Relaxed structures from a DFT study of these cases:
- (ethylcyclopentadienyl)(pyrrolyl)ruthenium adsorbed on a full inhibitor layer of bis(dimethylamino)dimethylsilane (bound by SiMe2(NMe2)2 + H* → SiC4H12N* + C2H7N; 2.1 per nm²) on amorphous SiO2 with 4.1 OH per nm²
- the reaction O-[C4H12NSi]* + Ru(EtCp)(NC4H4) → O-Ru(NC4H4)* + [C4H12NSi]EtCp (Ru(EtCp)(NC4H4) = (ethylcyclopentadienyl)(pyrrolyl)ruthenium) at a full inhibitor layer of bis(dimethylamino)dimethylsilane (bound by SiMe2(NMe2)2 + H* → SiC4H12N* + C2H7N; 2.1 per nm²) on amorphous SiO2 with 4.1 OH per nm²
- the reaction O-H* + Ru(EtCp)(NC4H4) → O-Ru(EtCp)* + pyrrole (Ru(EtCp)(NC4H4) = (ethylcyclopentadienyl)(pyrrolyl)ruthenium) at a full inhibitor layer of bis(dimethylamino)dimethylsilane (bound by SiMe2(NMe2)2 + H* → SiC4H12N* + C2H7N; 2.1 per nm²) on amorphous SiO2 with 4.1 OH per nm²
- (ethylcyclopentadienyl)(pyrrolyl)ruthenium adsorbed on a full inhibitor layer of bis(dimethylamino)dimethylsilane (bound by SiMe2(NMe2)2 + H* → SiC4H12N* + C2H7N; 2.1 per nm²), less one molecule per cell, on amorphous SiO2 with 4.1 OH per nm²
- the reaction O-[C4H12NSi]* + Ru(EtCp)(NC4H4) → O-Ru(NC4H4)* + [C4H12NSi]EtCp (Ru(EtCp)(NC4H4) = (ethylcyclopentadienyl)(pyrrolyl)ruthenium) at a full inhibitor layer of bis(dimethylamino)dimethylsilane (bound by SiMe2(NMe2)2 + H* → SiC4H12N* + C2H7N; 2.1 per nm²), less one molecule per cell, on amorphous SiO2 with 4.1 OH per nm²
- the reaction O-H* + Ru(EtCp)(NC4H4) → O-Ru(EtCp)* + pyrrole (Ru(EtCp)(NC4H4) = (ethylcyclopentadienyl)(pyrrolyl)ruthenium) at a full inhibitor layer of bis(dimethylamino)dimethylsilane (bound by SiMe2(NMe2)2 + H* → SiC4H12N* + C2H7N; 2.1 per nm²), less one molecule per cell, on amorphous SiO2 with 4.1 OH per nm²

They can include metastable forms and reference structures, such as a clean host or a free molecule. Learned potentials proposed many of the starting structures, and made any amorphous part.

A slab (C8H34N2O60Si31), relaxed in r2SCAN+rVV10 with the first 34 atoms held:
135
Lattice="12.0481 0 0 -0.1842 12.0409 0 0 0 27.5" pbc="T T F"
H 6.495 8.504 6
H 1.397 2.37 6.221
H 5.891 4.253 6.189
H 11.44 11.547 6.235
O 0.269 11.591 6.618
O 0.771 2.226 6.933
O 8.161 3.645 7.092
H 10.633 4.226 7.212
Si 6.606 3.958 7.436
Si 6.571 8.685 7.449
Si 0.771 0.764 7.654
O 7.192 10.182 7.743
H 2.94 4.14 7.884
Si 9.444 3.98 8.027
O 5.941 2.668 8.148
O 7.549 7.546 8.092
O 5.076 8.57 8.086
O 2.237 0.405 8.21
O 6.488 5.182 8.481
O 9.145 0.083 8.704
O 11.695 0.874 8.784
O 9.067 5.368 8.81
O 3.884 10.753 8.875
O 9.703 2.679 8.951
Si 7.654 6.183 8.968
Si 7.948 10.878 9
Si 3.326 0.06 9.347
Si 10.2 1.178 9.301
Si 4.285 9.267 9.312
O 8.806 9.659 9.647
O 2.968 8.441 9.835
O 6.863 11.426 10.101
O 5.329 9.28 10.562
O 2.308 11.819 10.685
Si 3.019 4.299 9.335
O 3.019 5.894 9.479
O 4.475 1.162 9.662
Si 5.368 2.512 9.665
O 4.389 3.744 9.992
O 1.81 3.603 10.162
O 7.309 6.462 10.519
Si 2.852 7.027 10.588
O 6.558 2.623 10.782
O 10.342 1.071 10.898
Si 9.194 9.475 11.217
O 1.413 6.801 11.3
O 10.674 10.017 11.477
O 11.742 3.245 11.556
O 4.134 7.042 11.596
Si 1.311 3.317 11.68
O 9.009 7.964 11.736
Si 7.096 11.484 11.708
O 9.072 3.149 11.847
Si 10.492 2.305 11.932
Si 4.967 8.413 11.925
O 7.974 0.85 12.03
Si 7.604 2.412 12.002
Si 7.656 7.093 11.961
Si 2.009 0.295 12.137
O 8.16 10.347 12.108
O 1.982 1.93 12.221
O 0.313 11.838 12.329
O 6.41 7.99 12.513
O 1.683 4.584 12.653
O 5.857 11.35 12.736
Si 1.158 6.132 12.763
Si 11.441 10.601 12.773
O 3.985 9.275 12.868
O 7.933 5.961 13.057
O 11.688 6.166 13.338
O 0.314 9.368 13.259
O 2.737 11.62 13.269
O 10.771 1.771 13.414
O 7.078 2.76 13.49
H 9.323 3.909 13.535
O 1.931 7.169 13.765
O 10.38 11.202 13.863
Si 3.364 10.291 13.971
Si 1.145 8.496 14.346
H 7.921 10.251 14.344
O 9.339 4.256 14.439
Si 5.949 11.313 14.396
Si 10.3 0.655 14.493
Si 8.571 5.683 14.522
O 8.756 1.006 14.799
Si 7.387 1.892 14.865
Si 11.266 6.543 14.897
O 9.672 6.827 14.897
O 2.28 9.502 14.893
O 7.127 10.32 14.884
O 4.552 10.738 14.95
O 6.229 0.771 14.966
H 4.644 6.493 14.965
H 5.582 7.983 15.093
H 2.179 3.852 15.383
O 0.027 7.899 15.354
H 0.873 2.691 15.58
O 7.447 5.587 15.66
C 5.11 7.184 15.671
O 11.2 0.702 15.83
O 11.658 5.363 15.885
C 1.53 3.377 16.124
H 7.38 3.783 16.057
O 7.323 2.82 16.167
H 4.325 7.641 16.277
H 11.022 1.402 16.465
H 4.145 4.731 16.513
H 10.145 3.381 16.619
Si 6.413 6.386 16.722
H 2.158 2.775 16.785
H 7.756 8.412 16.948
Si 0.523 4.638 17.05
H 5.06 3.334 17.107
H 2.224 6.397 17.157
C 4.68 4.328 17.373
C 7.448 7.62 17.637
C 10.223 3.352 17.709
N 5.745 5.226 17.782
C 1.561 5.93 17.89
H 10.123 2.31 18.057
H 9.343 3.884 18.097
H 8.356 7.177 18.051
N 11.456 3.958 18.159
H 3.956 4.203 18.186
H 0.925 6.715 18.308
H 6.891 8.086 18.451
H 2.192 5.541 18.689
H 6.885 3.759 18.802
C 6.436 4.749 18.965
H 7.224 5.441 19.26
C 11.588 3.978 19.598
H 5.736 4.661 19.805
H 0.465 4.469 19.898
H 11.596 2.963 20.017
H 10.754 4.519 20.067

A slab (C19H47N3O60RuSi31), relaxed in r2SCAN+rVV10 with the first 34 atoms held:
161
Lattice="12.0481 0 0 -0.1842 12.0409 0 0 0 30" pbc="T T F"
H 6.495 8.504 6
H 1.397 2.37 6.221
H 5.891 4.253 6.189
H 11.44 11.547 6.235
O 0.269 11.591 6.618
O 0.771 2.226 6.933
O 8.161 3.645 7.092
H 10.633 4.226 7.212
Si 6.606 3.958 7.436
Si 6.571 8.685 7.449
Si 0.771 0.764 7.654
O 7.192 10.182 7.744
H 2.94 4.14 7.884
Si 9.444 3.98 8.027
O 5.941 2.668 8.148
O 7.549 7.546 8.092
O 5.076 8.57 8.086
O 2.237 0.405 8.21
O 6.488 5.182 8.481
O 9.145 0.083 8.704
O 11.695 0.874 8.784
O 9.067 5.368 8.81
O 3.884 10.753 8.875
O 9.703 2.679 8.951
Si 7.654 6.183 8.968
Si 7.948 10.878 9.001
Si 3.326 0.06 9.346
Si 10.2 1.178 9.301
Si 4.285 9.267 9.312
O 8.806 9.659 9.647
O 2.968 8.441 9.835
O 6.863 11.426 10.101
O 5.329 9.28 10.562
O 2.308 11.819 10.685
Si 3.019 4.291 9.337
O 3.006 5.886 9.494
O 4.479 1.161 9.664
Si 5.378 2.51 9.674
O 4.391 3.74 9.995
O 1.804 3.587 10.15
O 7.295 6.466 10.514
Si 2.836 7.03 10.59
O 6.567 2.621 10.8
O 10.344 1.063 10.9
Si 9.179 9.466 11.218
O 1.39 6.82 11.3
O 10.661 10.005 11.458
O 11.745 3.216 11.577
O 4.113 7.048 11.606
Si 1.309 3.31 11.671
O 8.992 7.954 11.746
Si 7.089 11.489 11.704
O 9.098 3.124 11.891
Si 4.958 8.413 11.92
O 7.992 0.837 12.024
Si 10.511 2.256 11.984
Si 7.624 2.399 12.02
Si 7.636 7.085 11.96
Si 1.996 0.306 12.126
O 8.127 10.324 12.108
O 2.003 1.938 12.224
O 0.294 11.865 12.281
O 6.394 7.985 12.519
O 1.682 4.595 12.623
Si 11.438 10.617 12.737
O 5.832 11.397 12.718
Si 1.139 6.131 12.755
O 3.99 9.292 12.863
O 7.876 5.934 13.047
O 0.378 9.401 13.159
O 2.709 11.63 13.271
O 11.677 6.138 13.36
O 10.815 1.734 13.464
O 7.103 2.721 13.518
H 9.368 3.925 13.559
O 1.905 7.167 13.764
O 10.381 11.171 13.833
Si 3.354 10.306 13.954
H 7.82 10.156 14.154
Si 1.136 8.526 14.285
Si 5.936 11.317 14.373
O 9.368 4.303 14.451
Si 8.546 5.699 14.505
Si 10.397 0.611 14.596
O 8.809 0.957 14.807
H 4.581 5.662 14.83
O 9.608 6.906 14.805
H 5.099 7.342 14.764
O 7.091 10.261 14.779
Si 7.461 1.849 14.884
Si 11.2 6.626 14.867
O 2.288 9.489 14.873
O 4.529 10.771 14.943
O 6.285 0.737 15.018
H 2.131 4.411 15.077
H 1.004 3.073 15.342
O -0.035 7.994 15.27
C 4.815 6.535 15.444
O 7.467 5.595 15.683
C 1.633 3.815 15.845
H 9.618 9.296 15.755
O 11.27 0.652 15.908
O 11.514 5.565 16.014
H 3.906 6.847 15.959
H 7.49 3.749 16.063
O 7.386 2.793 16.179
H 2.594 1.132 16.277
H 2.414 3.285 16.39
H 10.581 3.085 16.643
Si 6.227 6.244 16.61
H 7.02 8.557 16.568
H 8.095 11.282 16.721
H 4.2 4.298 16.782
C 9.637 9.685 16.76
Si 0.613 4.88 16.967
H 2.388 10.565 16.962
C 2.055 0.651 17.077
H 1.992 6.903 17.068
C 8.825 10.722 17.28
C 6.869 7.811 17.352
Ru 10.897 11.273 17.448
C 1.812 11.355 17.41
H 5.277 3.093 17.504
C 10.57 3.3 17.71
C 4.818 4.079 17.651
H 11.261 8.469 17.729
H 0.927 2.316 17.79
N 5.81 5.12 17.828
C 1.609 6.203 17.815
C 10.512 9.242 17.819
N 1.233 1.347 17.898
H 9.71 3.951 17.921
H 7.828 7.683 17.859
N 11.826 3.92 18.133
H 6.156 8.223 18.071
H 8.324 1.457 18.175
H 10.422 2.347 18.229
H 6.957 0.382 18.439
H 2.469 5.804 18.358
H 4.159 4.017 18.529
H 0.997 6.776 18.515
C 0.875 11.221 18.476
C 0.542 0.474 18.715
C 9.186 10.952 18.655
H 7.245 3.919 18.818
C 7.798 0.875 18.932
C 6.693 4.86 18.948
C 10.199 9.993 18.994
H 7.418 5.667 19.065
H 0.813 10.378 19.146
H 0.018 0.848 19.581
C 11.835 4.221 19.553
C 8.53 11.904 19.605
H 7.386 1.57 19.665
H 11.033 4.921 19.835
H 0.74 4.653 19.856
H 6.122 4.786 19.882
H 10.667 9.896 19.964
H 11.684 3.304 20.135
H 9.486 0.375 20.19
H 7.953 11.312 20.327

A slab (C15H42N2O60RuSi31), relaxed in r2SCAN+rVV10 with the first 34 atoms held:
151
Lattice="12.0481 0 0 -0.1842 12.0409 0 0 0 30" pbc="T T F"
H 6.495 8.504 6
H 1.397 2.37 6.221
H 5.891 4.253 6.189
H 11.44 11.547 6.235
O 0.269 11.591 6.618
O 0.771 2.226 6.933
O 8.161 3.645 7.092
H 10.633 4.226 7.212
Si 6.606 3.958 7.436
Si 6.571 8.685 7.449
Si 0.771 0.764 7.654
O 7.192 10.182 7.744
H 2.94 4.14 7.884
Si 9.444 3.98 8.027
O 5.941 2.668 8.148
O 7.549 7.546 8.092
O 5.076 8.57 8.086
O 2.237 0.405 8.21
O 6.488 5.182 8.481
O 9.145 0.083 8.704
O 11.695 0.874 8.784
O 9.067 5.368 8.81
O 3.884 10.753 8.875
O 9.703 2.679 8.951
Si 7.654 6.183 8.968
Si 7.948 10.878 9.001
Si 3.326 0.06 9.346
Si 10.2 1.178 9.301
Si 4.285 9.267 9.312
O 8.806 9.659 9.647
O 2.968 8.441 9.835
O 6.863 11.426 10.101
O 5.329 9.28 10.562
O 2.308 11.819 10.685
Si 3.02 4.301 9.333
O 3.016 5.895 9.477
O 4.474 1.164 9.663
Si 5.367 2.515 9.664
O 4.39 3.748 9.989
O 1.813 3.602 10.16
O 7.314 6.462 10.521
Si 2.851 7.027 10.587
O 6.557 2.633 10.777
O 10.343 1.073 10.896
Si 9.195 9.483 11.219
O 1.413 6.799 11.305
O 11.742 3.256 11.537
O 10.671 10.028 11.494
O 4.132 7.042 11.596
Si 1.31 3.314 11.676
O 9.013 7.971 11.735
Si 7.098 11.491 11.707
O 9.072 3.16 11.835
Si 10.492 2.314 11.921
Si 4.971 8.409 11.924
O 7.973 0.859 12.014
Si 7.608 2.422 11.992
Si 7.666 7.094 11.961
Si 2.009 0.292 12.139
O 8.156 10.349 12.109
O 1.979 1.927 12.219
O 0.319 11.83 12.344
O 6.411 7.98 12.517
O 1.689 4.578 12.655
O 5.864 11.358 12.745
Si 1.165 6.124 12.766
Si 11.424 10.614 12.8
O 3.994 9.27 12.876
O 7.962 5.969 13.059
O 0.284 9.366 13.292
O 2.748 11.62 13.267
O 10.772 1.791 13.397
O 11.7 6.148 13.361
O 7.076 2.768 13.478
H 9.35 3.887 13.562
O 1.934 7.173 13.763
O 10.371 11.224 13.886
Si 3.371 10.292 13.971
Si 1.145 8.494 14.349
H 7.96 10.348 14.402
Si 5.952 11.329 14.402
Si 10.328 0.705 14.522
O 9.347 4.247 14.46
Si 8.588 5.678 14.524
O 8.743 0.996 14.761
Si 7.394 1.897 14.849
Si 11.287 6.516 14.92
O 9.694 6.809 14.929
O 2.283 9.503 14.893
O 7.138 10.346 14.906
O 6.22 0.787 14.974
O 4.56 10.734 14.955
H 4.578 6.461 15.131
H 5.528 7.946 15.127
O 0.049 7.877 15.379
H 2.196 3.759 15.594
O 7.447 5.593 15.649
O 11.185 0.931 15.83
C 5.098 7.175 15.773
H 0.901 2.612 15.95
O 11.69 5.336 15.908
H 7.398 3.795 16.026
O 7.315 2.836 16.149
C 1.555 3.371 16.391
H 4.363 7.664 16.416
Si 6.479 6.414 16.748
H 7.85 8.417 16.771
H 10.829 9.508 16.771
H 10.409 3.011 16.854
H 4.128 4.847 16.855
H 2.194 2.876 17.126
Si 0.526 4.713 17.15
H 2.16 6.532 17.158
H 8.413 10.668 17.193
H 5.068 3.422 17.329
C 7.57 7.688 17.535
Ru 10.892 0.183 17.638
C 4.758 4.428 17.639
C 10.555 10.138 17.605
C 9.274 10.737 17.844
C 10.525 3.08 17.934
N 5.896 5.292 17.898
C 1.514 6.087 17.92
H 8.496 7.268 17.934
H 7.692 1.256 17.964
H 10.863 2.064 18.341
N 11.449 4.106 18.313
H 0.859 6.878 18.295
H 7.06 8.225 18.337
H 6.635 11.8 18.298
H 9.539 3.231 18.39
H 4.143 4.329 18.542
H 7.124 3.774 18.722
H 2.157 5.752 18.735
C 11.416 10.545 18.685
C 7.301 0.623 18.761
H 0.417 10.305 18.775
C 6.739 4.776 18.96
H 7.589 5.437 19.137
C 9.337 11.487 19.078
H 6.527 1.188 19.283
C 10.659 11.34 19.599
C 8.401 0.197 19.724
C 11.572 4.263 19.745
H 6.172 4.701 19.897
H 0.192 5.087 19.99
H 8.816 1.072 20.235
H 11.96 3.352 20.227
H 10.593 4.477 20.193
H 7.792 11.602 20.511
H 11.034 11.806 20.497
